Relaxed surfaces of CsTe8Rh40 (P4/mmm)

Miller indices refer to the conventional cell with roughly a = 7.7 Å, c = 16.3 Å. A slab's termination, or an adsorbate's site, needn't be the most stable one. Unless it was free, the lattice is the bulk crystal's, which may come from another functional.

A (110) slab (2 Cs, 80 Rh and 16 Te atoms), relaxed in r2SCAN+rVV10 with the first 49 atoms held:
98
Lattice="10.8327 0 0 0 16.1006 0 0 0 25.8927" pbc="T T F"
Cs 0 0 10.932
Te 2.742 2.55 10.932
Te 8.091 2.55 10.932
Rh 0 6.166 10.932
Rh 2.704 6.19 10.932
Rh 5.416 6.18 10.932
Rh 8.129 6.19 10.932
Rh 0 9.934 10.932
Rh 2.704 9.911 10.932
Rh 5.416 9.921 10.932
Rh 8.129 9.911 10.932
Te 2.742 13.551 10.932
Te 8.091 13.551 10.932
Rh 1.353 4.281 12.285
Rh 4.062 4.305 12.286
Rh 6.771 4.305 12.286
Rh 9.479 4.281 12.285
Rh 1.353 8.05 12.285
Rh 4.062 8.05 12.286
Rh 6.771 8.05 12.286
Rh 9.479 8.05 12.285
Rh 1.353 11.819 12.285
Rh 4.062 11.795 12.286
Rh 6.771 11.795 12.286
Rh 9.479 11.819 12.285
Te 5.416 2.55 13.606
Rh 0 6.19 13.636
Rh 2.708 6.173 13.64
Rh 5.416 6.19 13.644
Rh 8.124 6.173 13.64
Rh 0 9.911 13.636
Rh 2.708 9.928 13.64
Rh 5.416 9.911 13.644
Rh 8.124 9.928 13.64
Te 5.416 13.551 13.606
Te 0 2.55 13.674
Te 0 13.551 13.674
Rh 1.354 4.305 14.994
Rh 4.063 4.281 14.995
Rh 6.77 4.281 14.995
Rh 9.478 4.305 14.994
Rh 1.355 8.05 14.994
Rh 4.063 8.05 14.995
Rh 6.77 8.05 14.995
Rh 9.478 8.05 14.994
Rh 1.354 11.795 14.994
Rh 4.063 11.819 14.995
Rh 6.77 11.819 14.995
Rh 9.478 11.795 14.994
Te 0 3.865 7.443
Te 5.416 3.89 7.431
Te 0 12.235 7.443
Te 5.416 12.211 7.431
Rh 0 6.281 8.294
Rh 5.416 6.301 8.289
Rh 0 9.819 8.294
Rh 5.416 9.8 8.289
Rh 2.703 6.244 8.358
Rh 8.129 6.244 8.358
Rh 2.703 9.857 8.358
Rh 8.129 9.857 8.358
Rh 1.357 4.307 9.576
Rh 4.064 4.331 9.564
Rh 6.769 4.331 9.564
Rh 9.475 4.307 9.576
Rh 1.336 8.05 9.611
Rh 4.069 8.05 9.613
Rh 6.764 8.05 9.613
Rh 9.497 8.05 9.611
Rh 1.357 11.793 9.576
Rh 4.064 11.77 9.564
Rh 6.769 11.77 9.564
Rh 9.475 11.793 9.576
Rh 0 6.205 16.294
Rh 2.714 6.214 16.332
Rh 5.416 6.192 16.294
Rh 8.119 6.214 16.332
Rh 0 9.895 16.294
Rh 2.714 9.887 16.332
Rh 5.416 9.909 16.294
Rh 8.119 9.887 16.332
Te 2.671 2.71 16.626
Te 8.162 2.71 16.626
Te 2.671 13.391 16.626
Te 8.162 13.391 16.626
Cs 5.416 0 16.684
Rh 1.323 8.05 17.568
Rh 4.1 8.05 17.569
Rh 6.733 8.05 17.569
Rh 9.51 8.05 17.568
Rh 4.101 4.521 17.694
Rh 6.732 4.521 17.694
Rh 1.317 4.558 17.71
Rh 9.516 4.558 17.71
Rh 1.317 11.543 17.71
Rh 9.516 11.543 17.71
Rh 4.101 11.579 17.694
Rh 6.732 11.579 17.694

A (101) slab (2 Cs, 80 Rh and 16 Te atoms), relaxed in r2SCAN+rVV10 with the first 51 atoms held:
98
Lattice="7.6598 0 0 0 17.8298 0 0 0 32.4455" pbc="T T F"
Te 1.939 11.404 12.916
Te 5.721 11.404 12.916
Rh 0 7.32 13.067
Rh 3.83 7.313 13.064
Rh 1.912 3.12 13.194
Rh 5.748 3.12 13.194
Rh 1.914 9.006 13.87
Rh 5.745 9.006 13.87
Rh 0 4.801 13.991
Rh 3.83 4.801 13.991
Rh 1.914 0.575 14.1
Rh 5.746 0.575 14.1
Rh 1.912 6.48 14.792
Rh 5.748 6.48 14.792
Rh 0 2.277 14.91
Rh 3.83 2.283 14.913
Te 1.939 16.008 15.107
Te 5.721 16.008 15.107
Rh 0 8.204 15.61
Rh 3.83 8.183 15.6
Rh 1.914 3.979 15.719
Rh 5.746 3.979 15.719
Rh 0 17.583 15.828
Rh 3.83 17.604 15.839
Te 1.939 9.779 16.332
Te 5.721 9.779 16.332
Rh 0 5.68 16.529
Rh 3.83 5.674 16.526
Rh 1.912 1.477 16.647
Rh 5.748 1.477 16.647
Rh 1.914 7.382 17.339
Rh 5.746 7.382 17.339
Rh 0 3.157 17.448
Rh 3.83 3.156 17.448
Rh 1.914 16.781 17.569
Rh 5.745 16.781 17.569
Rh 1.912 4.837 18.245
Rh 5.748 4.837 18.245
Rh 0 0.638 18.371
Rh 3.83 0.644 18.374
Te 1.939 14.383 18.522
Te 5.721 14.383 18.522
Rh 3.83 6.538 19.057
Rh 0 6.56 19.067
Rh 1.914 2.333 19.178
Rh 5.745 2.333 19.178
Cs 0 11.248 19.178
Rh 0 15.937 19.289
Rh 3.83 15.958 19.299
Te 1.939 8.113 19.833
Te 5.721 8.113 19.833
Te 1.916 2.072 7.918
Te 5.744 2.072 7.918
Rh 0 3.316 8.991
Rh 3.83 3.322 8.989
Rh 1.913 4.846 9.836
Rh 5.746 4.846 9.836
Rh 1.916 2.297 10.55
Rh 5.743 2.297 10.55
Rh 0 6.429 10.653
Rh 3.83 6.431 10.65
Rh 1.911 8.093 11.42
Rh 5.749 8.093 11.42
Rh 0 3.931 11.474
Rh 3.83 3.936 11.471
Te 1.932 17.748 11.539
Te 5.728 17.748 11.539
Cs 0 14.475 11.974
Rh 0 9.812 12.233
Rh 3.83 9.786 12.212
Rh 1.915 5.633 12.293
Rh 5.745 5.633 12.293
Rh 0 1.429 12.369
Rh 3.83 1.445 12.377
Rh 3.83 4.046 19.979
Rh 0 4.052 19.977
Rh 1.913 17.677 20.071
Rh 5.747 17.677 20.071
Rh 0 1.529 20.831
Rh 3.83 1.528 20.832
Rh 1.916 5.712 20.842
Rh 5.744 5.712 20.842
Rh 1.914 15.272 21.022
Rh 5.745 15.272 21.022
Rh 1.915 3.168 21.666
Rh 5.745 3.168 21.666
Rh 0 16.891 21.711
Rh 3.83 16.894 21.72
Rh 1.914 0.695 22.524
Rh 5.746 0.695 22.524
Rh 0 4.821 22.581
Rh 3.83 4.821 22.583
Rh 0 2.302 23.3
Rh 3.83 2.301 23.301
Te 1.915 6.258 23.46
Te 5.745 6.258 23.46
Rh 1.915 3.77 24.177
Rh 5.745 3.77 24.177
